Relaxed structures from a DFT study of an adlayer of RhCp on Rh(211)

They can include metastable forms and reference structures, such as a clean host or a free molecule. Learned potentials proposed many of the starting structures, and made any amorphous part.

A slab (C15H15Rh123), relaxed in rev-vdW-DF2 with the first 60 atoms held:
153
Lattice="13.4753 0 0 -2.6951 13.2031 0 0 0 27.5" pbc="T T F"
Rh 6.738 0 6
Rh -0.27 1.32 6
Rh 6.199 2.641 6
Rh -0.808 3.961 6
Rh 5.66 5.281 6
Rh -1.347 6.601 6
Rh 5.121 7.922 6
Rh -1.887 9.242 6
Rh 4.582 10.562 6
Rh -2.426 11.883 6
Rh 2.156 0.44 6.778
Rh 8.624 1.76 6.778
Rh 1.617 3.081 6.778
Rh 8.085 4.401 6.778
Rh 1.078 5.721 6.778
Rh 7.546 7.042 6.778
Rh 0.539 8.362 6.778
Rh 7.007 9.682 6.778
Rh 0 11.002 6.778
Rh 6.468 12.323 6.778
Rh 11.05 0.88 7.556
Rh 4.043 2.2 7.556
Rh 10.511 3.521 7.556
Rh 3.504 4.841 7.556
Rh 9.972 6.161 7.556
Rh 2.965 7.482 7.556
Rh 9.433 8.802 7.556
Rh 2.426 10.122 7.556
Rh 8.894 11.443 7.556
Rh 1.887 12.763 7.556
Rh 0 0 8.334
Rh 6.468 1.32 8.334
Rh -0.539 2.641 8.334
Rh 5.929 3.961 8.334
Rh -1.078 5.281 8.334
Rh 5.39 6.601 8.334
Rh -1.617 7.922 8.334
Rh 4.851 9.242 8.334
Rh -2.156 10.562 8.334
Rh 4.312 11.883 8.334
Rh 8.894 0.44 9.112
Rh 1.887 1.76 9.112
Rh 8.355 3.081 9.112
Rh 1.347 4.401 9.112
Rh 7.816 5.721 9.112
Rh 0.808 7.042 9.112
Rh 7.277 8.362 9.112
Rh 0.27 9.682 9.112
Rh 6.738 11.002 9.112
Rh -0.269 12.323 9.112
Rh 4.312 0.88 9.89
Rh 10.78 2.2 9.89
Rh 3.773 3.521 9.89
Rh 10.241 4.841 9.89
Rh 3.234 6.161 9.89
Rh 9.702 7.482 9.89
Rh 2.695 8.802 9.89
Rh 9.163 10.122 9.89
Rh 2.156 11.443 9.89
Rh 8.624 12.763 9.89
Rh 5.638 5.279 10.648
Rh 12.109 6.592 10.641
Rh 11.569 9.235 10.643
Rh 6.728 0.002 10.655
Rh 13.182 1.319 10.653
Rh 6.188 2.639 10.651
Rh 12.647 3.956 10.653
Rh 5.1 7.921 10.652
Rh 4.561 10.56 10.661
Rh 11.023 11.873 10.653
Rh 2.127 0.433 11.42
Rh 8.614 1.754 11.396
Rh 1.596 3.073 11.398
Rh 8.057 4.398 11.396
Rh 1.05 5.712 11.396
Rh 7.511 7.043 11.399
Rh 0.51 8.362 11.395
Rh 6.979 9.687 11.411
Rh -0.028 11.009 11.412
Rh 6.451 12.319 11.409
Rh 11.05 0.875 12.21
Rh 4.045 2.198 12.187
Rh 10.511 3.511 12.19
Rh 3.505 4.836 12.18
Rh 9.962 6.174 12.191
Rh 2.96 7.498 12.177
Rh 9.42 8.818 12.187
Rh 2.426 10.147 12.208
Rh 8.875 11.444 12.235
Rh 1.881 12.765 12.197
Rh 6.463 1.336 13.027
Rh -0.528 2.648 13.008
Rh 5.916 3.967 13.034
Rh -1.069 5.276 13.026
Rh 5.378 6.598 13.034
Rh -1.606 7.907 12.989
Rh 4.849 9.244 13.046
Rh -2.147 10.529 12.99
Rh 4.318 11.897 13.029
Rh 10.765 13.175 13.018
Rh 8.874 0.437 13.688
Rh 8.322 3.098 13.677
Rh 1.336 4.402 13.706
Rh 7.786 5.731 13.688
Rh 0.793 7.033 13.692
Rh 7.245 8.358 13.687
Rh 0.268 9.651 13.693
Rh 6.724 11.014 13.716
Rh 1.879 1.789 13.755
Rh -0.296 12.255 13.76
Rh 3.718 3.548 14.425
Rh 10.169 4.859 14.394
Rh 3.178 6.161 14.412
Rh 9.72 7.443 14.435
Rh 2.641 8.763 14.416
Rh 4.27 0.877 14.47
Rh 10.72 2.256 14.507
Rh 9.109 10.104 14.542
Rh 2.131 11.431 14.499
Rh 8.579 12.799 14.6
Rh -0.241 1.27 15.3
Rh 11.033 11.759 15.298
Rh 2.155 0.382 15.934
C 10.153 8.968 16.073
H 10.319 7.84 16.213
H -1.12 9.482 16.242
H 3.977 12.218 16.178
C 2.915 12.461 16.267
C 5.126 0.638 16.424
C 10.033 1.564 16.425
C 11.33 9.837 16.359
H 5.818 1.478 16.536
H 8.944 1.577 16.489
C 10.828 0.34 16.618
C 10.883 2.707 16.622
C 1.881 11.568 16.709
C 9.017 9.588 16.753
H 10.53 3.714 16.858
H 8.05 9.112 16.911
C 12.206 2.222 17.021
H 2.046 10.541 17.038
H 7.647 12.648 17.017
C 12.153 0.793 17.103
C 3.87 0.561 17.189
C 10.9 10.846 17.294
C 0.79 12.381 17.271
H -0.529 2.858 17.508
C 9.492 10.705 17.474
H 12.79 0.192 17.749
H 3.546 1.356 17.869
H -1.933 11.424 17.954
H 0.119 11.966 18.024
H 8.883 11.331 18.122

A slab (C15H15Rh123), relaxed in rev-vdW-DF2 with the first 60 atoms held:
153
Lattice="13.4753 0 0 -2.6951 13.2031 0 0 0 27.5" pbc="T T F"
Rh 6.738 0 6
Rh -0.27 1.32 6
Rh 6.199 2.641 6
Rh -0.808 3.961 6
Rh 5.66 5.281 6
Rh -1.347 6.601 6
Rh 5.121 7.922 6
Rh -1.887 9.242 6
Rh 4.582 10.562 6
Rh -2.426 11.883 6
Rh 2.156 0.44 6.778
Rh 8.624 1.76 6.778
Rh 1.617 3.081 6.778
Rh 8.085 4.401 6.778
Rh 1.078 5.721 6.778
Rh 7.546 7.042 6.778
Rh 0.539 8.362 6.778
Rh 7.007 9.682 6.778
Rh 0 11.002 6.778
Rh 6.468 12.323 6.778
Rh 11.05 0.88 7.556
Rh 4.043 2.2 7.556
Rh 10.511 3.521 7.556
Rh 3.504 4.841 7.556
Rh 9.972 6.161 7.556
Rh 2.965 7.482 7.556
Rh 9.433 8.802 7.556
Rh 2.426 10.122 7.556
Rh 8.894 11.443 7.556
Rh 1.887 12.763 7.556
Rh 0 0 8.334
Rh 6.468 1.32 8.334
Rh -0.539 2.641 8.334
Rh 5.929 3.961 8.334
Rh -1.078 5.281 8.334
Rh 5.39 6.601 8.334
Rh -1.617 7.922 8.334
Rh 4.851 9.242 8.334
Rh -2.156 10.562 8.334
Rh 4.312 11.883 8.334
Rh 8.894 0.44 9.112
Rh 1.887 1.76 9.112
Rh 8.355 3.081 9.112
Rh 1.347 4.401 9.112
Rh 7.816 5.721 9.112
Rh 0.808 7.042 9.112
Rh 7.277 8.362 9.112
Rh 0.27 9.682 9.112
Rh 6.738 11.002 9.112
Rh -0.269 12.323 9.112
Rh 4.312 0.88 9.89
Rh 10.78 2.2 9.89
Rh 3.773 3.521 9.89
Rh 10.241 4.841 9.89
Rh 3.234 6.161 9.89
Rh 9.702 7.482 9.89
Rh 2.695 8.802 9.89
Rh 9.163 10.122 9.89
Rh 2.156 11.443 9.89
Rh 8.624 12.763 9.89
Rh 13.183 1.326 10.638
Rh 12.646 3.948 10.641
Rh 5.641 5.27 10.64
Rh 11.573 9.238 10.628
Rh 4.558 10.567 10.643
Rh 4.029 13.201 10.647
Rh 6.178 2.636 10.652
Rh 12.102 6.599 10.657
Rh 5.103 7.919 10.654
Rh 11.025 11.876 10.655
Rh 2.115 0.431 11.401
Rh 8.592 1.753 11.397
Rh 1.585 3.077 11.399
Rh 8.052 4.393 11.399
Rh 1.037 5.712 11.401
Rh 7.507 7.038 11.408
Rh 0.497 8.354 11.408
Rh 6.97 9.671 11.407
Rh -0.039 10.993 11.411
Rh 6.436 12.316 11.4
Rh 11.051 0.875 12.178
Rh 4.038 2.202 12.173
Rh 10.508 3.528 12.178
Rh 3.506 4.851 12.18
Rh 9.963 6.16 12.165
Rh 2.941 7.477 12.168
Rh 9.431 8.802 12.194
Rh 2.427 10.114 12.181
Rh 8.883 11.441 12.165
Rh 1.872 12.761 12.18
Rh 0.005 0.022 13.038
Rh 6.444 1.315 13.021
Rh 12.931 2.636 13.024
Rh 5.935 3.967 13.035
Rh -1.061 5.266 13.044
Rh 5.4 6.585 13.042
Rh 4.85 9.264 13.044
Rh -2.151 10.555 13.049
Rh 4.315 11.885 13.034
Rh -1.602 7.943 13.059
Rh 8.868 0.448 13.696
Rh 1.883 1.778 13.705
Rh 8.335 3.067 13.697
Rh 1.35 4.385 13.704
Rh 7.827 5.713 13.708
Rh 0.806 7.036 13.727
Rh 7.264 8.36 13.727
Rh 0.273 9.688 13.719
Rh 6.741 11.012 13.709
Rh -0.28 12.321 13.731
Rh 4.26 0.875 14.411
Rh 10.705 2.186 14.411
Rh 3.724 3.51 14.417
Rh 10.193 4.819 14.419
Rh 3.199 6.151 14.422
Rh 9.675 7.467 14.423
Rh 2.655 8.791 14.425
Rh 9.128 10.123 14.426
Rh 2.108 11.436 14.415
Rh 8.564 12.764 14.421
Rh 12.064 6.539 15.296
Rh 5.046 7.904 15.282
Rh 10.966 11.919 15.287
H 1.166 5.802 16.611
H 7.693 8.41 16.59
H 0.611 1.247 16.74
H 0.025 12.751 16.659
C 6.646 8.214 16.818
C 0.574 0.175 16.921
H 6.564 5.963 16.912
C 0.154 6.122 16.852
H 0.343 8.361 16.858
H 5.75 10.28 16.892
C -1.009 12.476 16.856
H 12.51 4.181 17.019
C 6.054 6.92 17.006
C -0.287 7.483 16.99
C 5.623 9.205 16.996
C -0.967 5.267 17.072
H -0.887 10.251 17.127
C -1.492 11.152 17.12
C 10.186 12.614 17.239
C 11.371 6.097 17.349
C 4.671 7.112 17.317
C 11.796 7.467 17.308
C 4.404 8.525 17.312
C 10.576 11.236 17.362
H 9.184 13.011 17.384
H 3.954 6.325 17.537
H 11.163 8.333 17.481
H 3.449 8.999 17.523
H 10.367 5.747 17.574
H 9.912 10.411 17.612

A slab (C15H15Rh123), relaxed in rev-vdW-DF2 with the first 60 atoms held:
153
Lattice="13.4753 0 0 -2.6951 13.2031 0 0 0 27.5" pbc="T T F"
Rh 6.738 0 6
Rh -0.27 1.32 6
Rh 6.199 2.641 6
Rh -0.808 3.961 6
Rh 5.66 5.281 6
Rh -1.347 6.601 6
Rh 5.121 7.922 6
Rh -1.887 9.242 6
Rh 4.582 10.562 6
Rh -2.426 11.883 6
Rh 2.156 0.44 6.778
Rh 8.624 1.76 6.778
Rh 1.617 3.081 6.778
Rh 8.085 4.401 6.778
Rh 1.078 5.721 6.778
Rh 7.546 7.042 6.778
Rh 0.539 8.362 6.778
Rh 7.007 9.682 6.778
Rh 0 11.002 6.778
Rh 6.468 12.323 6.778
Rh 11.05 0.88 7.556
Rh 4.043 2.2 7.556
Rh 10.511 3.521 7.556
Rh 3.504 4.841 7.556
Rh 9.972 6.161 7.556
Rh 2.965 7.482 7.556
Rh 9.433 8.802 7.556
Rh 2.426 10.122 7.556
Rh 8.894 11.443 7.556
Rh 1.887 12.763 7.556
Rh 0 0 8.334
Rh 6.468 1.32 8.334
Rh -0.539 2.641 8.334
Rh 5.929 3.961 8.334
Rh -1.078 5.281 8.334
Rh 5.39 6.601 8.334
Rh -1.617 7.922 8.334
Rh 4.851 9.242 8.334
Rh -2.156 10.562 8.334
Rh 4.312 11.883 8.334
Rh 8.894 0.44 9.112
Rh 1.887 1.76 9.112
Rh 8.355 3.081 9.112
Rh 1.347 4.401 9.112
Rh 7.816 5.721 9.112
Rh 0.808 7.042 9.112
Rh 7.277 8.362 9.112
Rh 0.27 9.682 9.112
Rh 6.738 11.002 9.112
Rh -0.269 12.323 9.112
Rh 4.312 0.88 9.89
Rh 10.78 2.2 9.89
Rh 3.773 3.521 9.89
Rh 10.241 4.841 9.89
Rh 3.234 6.161 9.89
Rh 9.702 7.482 9.89
Rh 2.695 8.802 9.89
Rh 9.163 10.122 9.89
Rh 2.156 11.443 9.89
Rh 8.624 12.763 9.89
Rh 13.183 1.325 10.638
Rh 12.645 3.948 10.641
Rh 5.641 5.27 10.64
Rh 11.573 9.238 10.628
Rh 4.558 10.567 10.643
Rh 4.029 13.201 10.647
Rh 6.178 2.636 10.652
Rh 12.102 6.599 10.657
Rh 5.103 7.919 10.654
Rh 11.025 11.876 10.655
Rh 2.115 0.431 11.401
Rh 8.592 1.753 11.397
Rh 1.585 3.077 11.398
Rh 8.052 4.393 11.399
Rh 1.037 5.712 11.4
Rh 7.507 7.038 11.408
Rh 0.497 8.354 11.408
Rh 6.97 9.671 11.407
Rh -0.039 10.993 11.41
Rh 6.436 12.316 11.4
Rh 11.051 0.875 12.178
Rh 4.038 2.201 12.173
Rh 10.508 3.528 12.178
Rh 3.506 4.851 12.179
Rh 9.963 6.16 12.165
Rh 2.941 7.477 12.168
Rh 9.431 8.802 12.194
Rh 2.427 10.114 12.182
Rh 8.883 11.441 12.165
Rh 1.872 12.761 12.18
Rh 0.005 0.021 13.038
Rh 6.444 1.315 13.021
Rh 12.931 2.636 13.024
Rh 5.935 3.967 13.035
Rh -1.061 5.266 13.043
Rh 5.4 6.585 13.041
Rh 4.85 9.264 13.044
Rh -2.151 10.555 13.049
Rh 4.315 11.885 13.035
Rh -1.602 7.943 13.059
Rh 8.868 0.448 13.696
Rh 1.883 1.778 13.705
Rh 8.335 3.067 13.697
Rh 1.35 4.385 13.704
Rh 7.827 5.713 13.708
Rh 0.806 7.035 13.726
Rh 7.264 8.361 13.727
Rh 0.273 9.688 13.719
Rh 6.741 11.012 13.709
Rh -0.28 12.321 13.73
Rh 4.259 0.875 14.411
Rh 10.705 2.187 14.411
Rh 3.724 3.51 14.417
Rh 10.193 4.819 14.419
Rh 3.199 6.15 14.421
Rh 9.676 7.467 14.423
Rh 2.655 8.791 14.425
Rh 9.128 10.123 14.426
Rh 2.108 11.435 14.415
Rh 8.563 12.764 14.421
Rh 12.064 6.538 15.295
Rh 5.048 7.903 15.281
Rh 10.966 11.919 15.286
H 1.18 5.832 16.603
H 7.678 8.484 16.592
H 0.605 1.247 16.74
H 0.021 12.753 16.664
C 0.164 6.138 16.846
C 6.638 8.252 16.819
C 0.569 0.175 16.922
H 6.631 5.999 16.893
H 0.322 8.377 16.859
H 5.673 10.286 16.912
C -1.013 12.477 16.859
H 12.548 4.179 17.006
C 6.09 6.937 16.996
C -0.296 7.492 16.99
C 5.583 9.206 17.005
C -0.945 5.265 17.064
H -0.89 10.252 17.132
C -1.496 11.153 17.122
C 10.181 12.613 17.237
C 11.382 6.078 17.347
C 4.702 7.079 17.31
C 11.788 7.455 17.311
C 4.388 8.483 17.316
C 10.572 11.235 17.36
H 9.177 13.009 17.379
H 4.012 6.266 17.522
H 11.143 8.311 17.49
H 3.417 8.922 17.531
H 10.384 5.713 17.573
H 9.909 10.41 17.608

A slab (C20H20Rh124), relaxed in rev-vdW-DF2 with the first 60 atoms held:
164
Lattice="13.4753 0 0 -2.6951 13.2031 0 0 0 27.5" pbc="T T F"
Rh 6.738 0 6
Rh -0.27 1.32 6
Rh 6.199 2.641 6
Rh -0.808 3.961 6
Rh 5.66 5.281 6
Rh -1.347 6.601 6
Rh 5.121 7.922 6
Rh -1.887 9.242 6
Rh 4.582 10.562 6
Rh -2.426 11.883 6
Rh 2.156 0.44 6.778
Rh 8.624 1.76 6.778
Rh 1.617 3.081 6.778
Rh 8.085 4.401 6.778
Rh 1.078 5.721 6.778
Rh 7.546 7.042 6.778
Rh 0.539 8.362 6.778
Rh 7.007 9.682 6.778
Rh 0 11.002 6.778
Rh 6.468 12.323 6.778
Rh 11.05 0.88 7.556
Rh 4.043 2.2 7.556
Rh 10.511 3.521 7.556
Rh 3.504 4.841 7.556
Rh 9.972 6.161 7.556
Rh 2.965 7.482 7.556
Rh 9.433 8.802 7.556
Rh 2.426 10.122 7.556
Rh 8.894 11.443 7.556
Rh 1.887 12.763 7.556
Rh 0 0 8.334
Rh 6.468 1.32 8.334
Rh -0.539 2.641 8.334
Rh 5.929 3.961 8.334
Rh -1.078 5.281 8.334
Rh 5.39 6.601 8.334
Rh -1.617 7.922 8.334
Rh 4.851 9.242 8.334
Rh -2.156 10.562 8.334
Rh 4.312 11.883 8.334
Rh 8.894 0.44 9.112
Rh 1.887 1.76 9.112
Rh 8.355 3.081 9.112
Rh 1.347 4.401 9.112
Rh 7.816 5.721 9.112
Rh 0.808 7.042 9.112
Rh 7.277 8.362 9.112
Rh 0.27 9.682 9.112
Rh 6.738 11.002 9.112
Rh -0.269 12.323 9.112
Rh 4.312 0.88 9.89
Rh 10.78 2.2 9.89
Rh 3.773 3.521 9.89
Rh 10.241 4.841 9.89
Rh 3.234 6.161 9.89
Rh 9.702 7.482 9.89
Rh 2.695 8.802 9.89
Rh 9.163 10.122 9.89
Rh 2.156 11.443 9.89
Rh 8.624 12.763 9.89
Rh 13.179 1.32 10.64
Rh 6.19 2.626 10.641
Rh 12.646 3.958 10.646
Rh 12.112 6.598 10.635
Rh 5.099 7.928 10.641
Rh 11.568 9.239 10.644
Rh 11.023 11.875 10.645
Rh 6.726 0.001 10.655
Rh 5.636 5.274 10.652
Rh 4.559 10.56 10.66
Rh 2.124 0.436 11.423
Rh 8.611 1.753 11.402
Rh 1.594 3.072 11.395
Rh 8.048 4.391 11.413
Rh 1.051 5.715 11.395
Rh 7.508 7.031 11.408
Rh 0.51 8.363 11.398
Rh 6.98 9.678 11.405
Rh -0.026 11.011 11.416
Rh 6.447 12.318 11.408
Rh 11.043 0.879 12.215
Rh 4.047 2.203 12.193
Rh 10.513 3.516 12.187
Rh 3.504 4.833 12.17
Rh 9.952 6.151 12.224
Rh 2.967 7.488 12.18
Rh 9.426 8.806 12.194
Rh 2.425 10.146 12.209
Rh 8.882 11.437 12.212
Rh 1.881 12.767 12.2
Rh 13.462 0.003 13.021
Rh 6.467 1.333 13.025
Rh -0.522 2.662 12.98
Rh -1.06 5.288 13.002
Rh 5.386 6.61 13.04
Rh 11.857 7.914 12.992
Rh 4.85 9.239 13.041
Rh -2.145 10.538 12.996
Rh 4.313 11.892 13.029
Rh 5.936 3.947 13.058
Rh 8.882 0.432 13.712
Rh 8.348 3.061 13.701
Rh 1.35 4.412 13.696
Rh 7.796 5.713 13.727
Rh 0.787 7.039 13.692
Rh 7.251 8.362 13.69
Rh 0.257 9.649 13.699
Rh 6.71 11.001 13.702
Rh 1.871 1.795 13.756
Rh -0.306 12.264 13.766
Rh 3.718 3.543 14.436
Rh 10.244 4.859 14.442
Rh 3.181 6.167 14.422
Rh 9.707 7.442 14.435
Rh 2.631 8.764 14.414
Rh 4.265 0.872 14.479
Rh 10.747 2.188 14.527
Rh 9.11 10.087 14.517
Rh 2.113 11.427 14.493
Rh 8.585 12.75 14.469
Rh 13.173 1.347 15.313
Rh 5.579 5.278 15.289
Rh 10.989 11.845 15.273
Rh 2.148 0.417 15.938
H -0.023 4.256 16.119
C 11.313 3.493 16.159
H 3.936 12.174 16.208
C 10.026 9.148 16.259
C 2.873 12.419 16.283
C 5.088 0.597 16.448
C -0.693 3.428 16.353
H 10.788 4.464 16.384
H 10.197 8.046 16.365
H 5.791 1.425 16.575
H 8.15 5.993 16.645
C 8.779 9.789 16.649
C 11.12 10.086 16.612
C 10.792 2.228 16.672
H -1.318 9.768 16.709
C 1.827 11.528 16.7
H 7.817 9.296 16.772
C 7.119 5.714 16.855
H 6.046 7.697 16.912
H 9.778 2.079 17.049
H 7.225 3.468 16.957
C 6.631 4.377 17.036
C 6.015 6.615 17.014
H 1.98 10.496 17.017
C 3.827 0.517 17.212
C 11.939 1.48 17.204
C -0.373 2.323 17.197
C 9.096 11.07 17.184
C 5.231 4.452 17.318
C 4.849 5.838 17.305
C 10.521 11.221 17.275
C 0.731 12.339 17.258
H 4.57 3.612 17.517
H 3.852 6.23 17.494
H 8.355 11.773 17.563
H 11.838 0.58 17.806
H 0.538 2.192 17.782
H 3.522 1.29 17.927
H 11.021 11.916 17.949
H 0.036 11.913 17.983

A slab (C20H20Rh124), relaxed in rev-vdW-DF2 with the first 60 atoms held:
164
Lattice="13.4753 0 0 -2.6951 13.2031 0 0 0 27.5" pbc="T T F"
Rh 6.738 0 6
Rh -0.27 1.32 6
Rh 6.199 2.641 6
Rh -0.808 3.961 6
Rh 5.66 5.281 6
Rh -1.347 6.601 6
Rh 5.121 7.922 6
Rh -1.887 9.242 6
Rh 4.582 10.562 6
Rh -2.426 11.883 6
Rh 2.156 0.44 6.778
Rh 8.624 1.76 6.778
Rh 1.617 3.081 6.778
Rh 8.085 4.401 6.778
Rh 1.078 5.721 6.778
Rh 7.546 7.042 6.778
Rh 0.539 8.362 6.778
Rh 7.007 9.682 6.778
Rh 0 11.002 6.778
Rh 6.468 12.323 6.778
Rh 11.05 0.88 7.556
Rh 4.043 2.2 7.556
Rh 10.511 3.521 7.556
Rh 3.504 4.841 7.556
Rh 9.972 6.161 7.556
Rh 2.965 7.482 7.556
Rh 9.433 8.802 7.556
Rh 2.426 10.122 7.556
Rh 8.894 11.443 7.556
Rh 1.887 12.763 7.556
Rh 0 0 8.334
Rh 6.468 1.32 8.334
Rh -0.539 2.641 8.334
Rh 5.929 3.961 8.334
Rh -1.078 5.281 8.334
Rh 5.39 6.601 8.334
Rh -1.617 7.922 8.334
Rh 4.851 9.242 8.334
Rh -2.156 10.562 8.334
Rh 4.312 11.883 8.334
Rh 8.894 0.44 9.112
Rh 1.887 1.76 9.112
Rh 8.355 3.081 9.112
Rh 1.347 4.401 9.112
Rh 7.816 5.721 9.112
Rh 0.808 7.042 9.112
Rh 7.277 8.362 9.112
Rh 0.27 9.682 9.112
Rh 6.738 11.002 9.112
Rh -0.269 12.323 9.112
Rh 4.312 0.88 9.89
Rh 10.78 2.2 9.89
Rh 3.773 3.521 9.89
Rh 10.241 4.841 9.89
Rh 3.234 6.161 9.89
Rh 9.702 7.482 9.89
Rh 2.695 8.802 9.89
Rh 9.163 10.122 9.89
Rh 2.156 11.443 9.89
Rh 8.624 12.763 9.89
Rh 12.653 3.957 10.628
Rh 5.636 5.285 10.639
Rh 5.108 7.909 10.634
Rh 11.566 9.249 10.639
Rh 11.036 11.87 10.635
Rh 4.021 13.201 10.633
Rh 13.181 1.317 10.655
Rh 6.181 2.636 10.653
Rh 12.104 6.595 10.655
Rh 4.557 10.559 10.655
Rh 2.118 0.43 11.405
Rh 8.586 1.757 11.414
Rh 1.575 3.073 11.41
Rh 8.048 4.389 11.405
Rh 1.039 5.715 11.411
Rh 7.514 7.034 11.4
Rh 0.499 8.354 11.401
Rh 6.967 9.673 11.402
Rh -0.03 11.002 11.402
Rh 6.426 12.314 11.408
Rh 11.04 0.879 12.165
Rh 4.019 2.195 12.17
Rh 10.511 3.52 12.196
Rh 3.504 4.833 12.178
Rh 9.962 6.159 12.162
Rh 2.952 7.488 12.18
Rh 9.437 8.795 12.177
Rh 2.414 10.124 12.162
Rh 8.879 11.446 12.178
Rh 1.897 12.767 12.191
Rh 5.927 3.982 13.032
Rh 12.393 5.268 13.042
Rh 5.396 6.604 13.028
Rh -1.609 7.946 13.039
Rh 4.839 9.223 13.025
Rh -2.156 10.563 13.022
Rh -2.69 13.192 13.03
Rh 6.482 1.307 13.053
Rh -0.524 2.661 13.063
Rh 4.328 11.902 13.06
Rh 8.91 0.449 13.722
Rh 1.884 1.751 13.732
Rh 8.342 3.082 13.731
Rh 1.346 4.412 13.718
Rh 7.822 5.729 13.709
Rh 0.792 7.037 13.723
Rh 7.268 8.355 13.701
Rh 0.273 9.706 13.707
Rh 6.723 10.986 13.722
Rh -0.271 12.314 13.706
Rh 4.284 0.878 14.429
Rh 10.758 2.187 14.43
Rh 3.72 3.516 14.418
Rh 10.209 4.843 14.427
Rh 3.178 6.153 14.411
Rh 9.649 7.478 14.42
Rh 2.643 8.79 14.412
Rh 9.106 10.105 14.406
Rh 2.126 11.434 14.431
Rh 8.578 12.737 14.416
Rh 13.146 1.236 15.294
Rh 6.114 2.679 15.289
Rh 12.048 6.64 15.289
Rh 4.52 10.493 15.293
H 8.695 3.459 16.604
H 0.89 8.027 16.574
H 7.121 9.811 16.604
H -1.201 12.519 16.617
H 2.232 1.921 16.683
H 6.64 5.224 16.683
C 7.657 3.22 16.828
C -0.027 7.495 16.822
C 6.102 10.111 16.843
H 6.243 12.351 16.838
C 0.844 0.156 16.858
C 1.232 1.538 16.878
C 6.573 4.157 16.89
H -1.571 9.131 16.856
H 0.677 5.372 16.955
C -0.145 6.08 17.037
C -1.322 8.08 16.983
H 5.026 8.145 17.014
C 5.631 11.462 16.979
H 7.711 0.996 17.143
C 7.136 1.917 17.125
C 5 9.231 17.069
C 12.928 0.082 17.181
C 0.076 2.319 17.205
C 5.386 3.437 17.241
H 0.039 3.399 17.294
C 11.966 5.79 17.348
C 11.235 7.028 17.309
C 3.846 10.036 17.35
C 4.24 11.417 17.303
H 9.646 12.372 17.263
C 12.451 1.422 17.39
C 5.736 2.049 17.384
H 4.401 3.872 17.392
H 10.173 7.148 17.512
H 3.587 12.268 17.475
H 11.548 4.812 17.574
H 2.852 9.665 17.586
H 5.052 1.248 17.658
H 11.435 1.701 17.662
